Relaxed crystal structures

GdCrTeO6 (P-31c), relaxed in r2SCAN:
{"group": "P-31c", "cell": {"a": 5.133, "c": 9.902}, "sites": [["Gd", "2b", 0, 0, 0], ["Cr", "2c", "1/3", "2/3", 0.25], ["Te", "2d", "2/3", "1/3", 0.25], ["O", "12i", 0.0082, 0.3682, 0.6419]]}

GdSbO4 (C2/c), relaxed in r2SCAN:
{"group": "C2/c", "cell": {"a": 7.004, "b": 11.025, "c": 5.063, "beta": 128.37}, "sites": [["Gd", "4e", 0, 0.1415, 0.25], ["Sb", "4e", 0, 0.5916, 0.25], ["O", "8f", 0.1561, 0.2911, 0.6624], ["O", "8f", 0.2275, 0.468, 0.2245]]}
